Relaxed structures from a DFT study of these cases:
- perovskite CaTiO3 with 7 Sn for Ti in 8 formula units; one quasi-random cell, stress-free
- perovskite CaSnO3; stress-free

They can include metastable forms, forms that only their symmetry keeps from distorting, and reference structures, such as a clean host or a free molecule. Many lattices were held, and may come from another functional. Learned potentials proposed many of the starting structures, and made any amorphous part.

A crystal, started in the perovskite structure (Ca8Sn7TiO24), relaxed in PBEsol with the lattice free:
{"group": "P-1", "cell": {"a": 7.852, "b": 7.874, "c": 7.879, "alpha": 88.19, "beta": 89.92, "gamma": 89.95}, "sites": [["Ca", "2i", 0.2438, 0.7651, 0.2876], ["Ca", "2i", 0.2461, 0.2878, 0.2728], ["Ca", "2i", 0.2469, 0.7831, 0.7676], ["Ca", "2i", 0.2476, 0.274, 0.7792], ["O", "2i", 0.0467, 0.5461, 0.2561], ["O", "2i", 0.049, 0.7412, 0.5456], ["O", "2i", 0.0563, 0.2487, 0.052], ["O", "2i", 0.0572, 0.0511, 0.7479], ["O", "2i", 0.2427, 0.4387, 0.5302], ["O", "2i", 0.2494, 0.0323, 0.4247], ["O", "2i", 0.2494, 0.9215, 0.0341], ["O", "2i", 0.2499, 0.5341, 0.9271], ["O", "2i", 0.44, 0.0519, 0.7476], ["O", "2i", 0.441, 0.2484, 0.0532], ["O", "2i", 0.4433, 0.553, 0.2486], ["O", "2i", 0.4451, 0.7478, 0.5525], ["Sn", "1a", 0, 0, 0], ["Sn", "1b", 0, 0, 0.5], ["Sn", "1c", 0, 0.5, 0], ["Sn", "1d", 0.5, 0, 0], ["Sn", "1e", 0.5, 0.5, 0], ["Sn", "1f", 0.5, 0, 0.5], ["Sn", "1h", 0.5, 0.5, 0.5], ["Ti", "1g", 0, 0.5, 0.5]]}

A crystal, started in the perovskite structure (Ca8Sn7TiO24), relaxed in r2SCAN+rVV10 with the lattice free:
{"group": "P-1", "cell": {"a": 7.84, "b": 7.864, "c": 7.867, "alpha": 88.26, "beta": 89.93, "gamma": 89.96}, "sites": [["Ca", "2i", 0.2448, 0.7653, 0.2863], ["Ca", "2i", 0.2465, 0.2865, 0.2724], ["Ca", "2i", 0.2474, 0.7821, 0.7676], ["Ca", "2i", 0.2479, 0.2735, 0.7788], ["O", "2i", 0.046, 0.546, 0.2554], ["O", "2i", 0.0477, 0.7419, 0.5456], ["O", "2i", 0.0546, 0.2487, 0.0509], ["O", "2i", 0.0555, 0.05, 0.7479], ["O", "2i", 0.2433, 0.4406, 0.5301], ["O", "2i", 0.2494, 0.0319, 0.428], ["O", "2i", 0.2495, 0.925, 0.0339], ["O", "2i", 0.2498, 0.534, 0.9306], ["O", "2i", 0.4425, 0.0516, 0.7478], ["O", "2i", 0.4434, 0.2485, 0.0528], ["O", "2i", 0.4461, 0.5527, 0.2487], ["O", "2i", 0.4476, 0.7479, 0.5521], ["Sn", "1a", 0, 0, 0], ["Sn", "1b", 0, 0, 0.5], ["Sn", "1c", 0, 0.5, 0], ["Sn", "1d", 0.5, 0, 0], ["Sn", "1e", 0.5, 0.5, 0], ["Sn", "1f", 0.5, 0, 0.5], ["Sn", "1h", 0.5, 0.5, 0.5], ["Ti", "1g", 0, 0.5, 0.5]]}

A crystal, started in the perovskite structure (Ca8Sn7TiO24), relaxed in LDA with the lattice free:
{"group": "P-1", "cell": {"a": 7.769, "b": 7.797, "c": 7.802, "alpha": 88.04, "beta": 89.93, "gamma": 89.95}, "sites": [["Ca", "2i", 0.2437, 0.7656, 0.289], ["Ca", "2i", 0.2461, 0.2892, 0.2733], ["Ca", "2i", 0.2468, 0.7845, 0.7681], ["Ca", "2i", 0.2475, 0.2746, 0.7805], ["O", "2i", 0.0474, 0.547, 0.2559], ["O", "2i", 0.0499, 0.7411, 0.5465], ["O", "2i", 0.0569, 0.2486, 0.0529], ["O", "2i", 0.0579, 0.0519, 0.7477], ["O", "2i", 0.2428, 0.4375, 0.5307], ["O", "2i", 0.2494, 0.033, 0.4234], ["O", "2i", 0.2495, 0.9201, 0.0346], ["O", "2i", 0.2499, 0.5346, 0.9257], ["O", "2i", 0.4389, 0.0524, 0.7475], ["O", "2i", 0.44, 0.2483, 0.0537], ["O", "2i", 0.4423, 0.5535, 0.2485], ["O", "2i", 0.444, 0.7477, 0.5529], ["Sn", "1a", 0, 0, 0], ["Sn", "1b", 0, 0, 0.5], ["Sn", "1c", 0, 0.5, 0], ["Sn", "1d", 0.5, 0, 0], ["Sn", "1e", 0.5, 0.5, 0], ["Sn", "1f", 0.5, 0, 0.5], ["Sn", "1h", 0.5, 0.5, 0.5], ["Ti", "1g", 0, 0.5, 0.5]]}
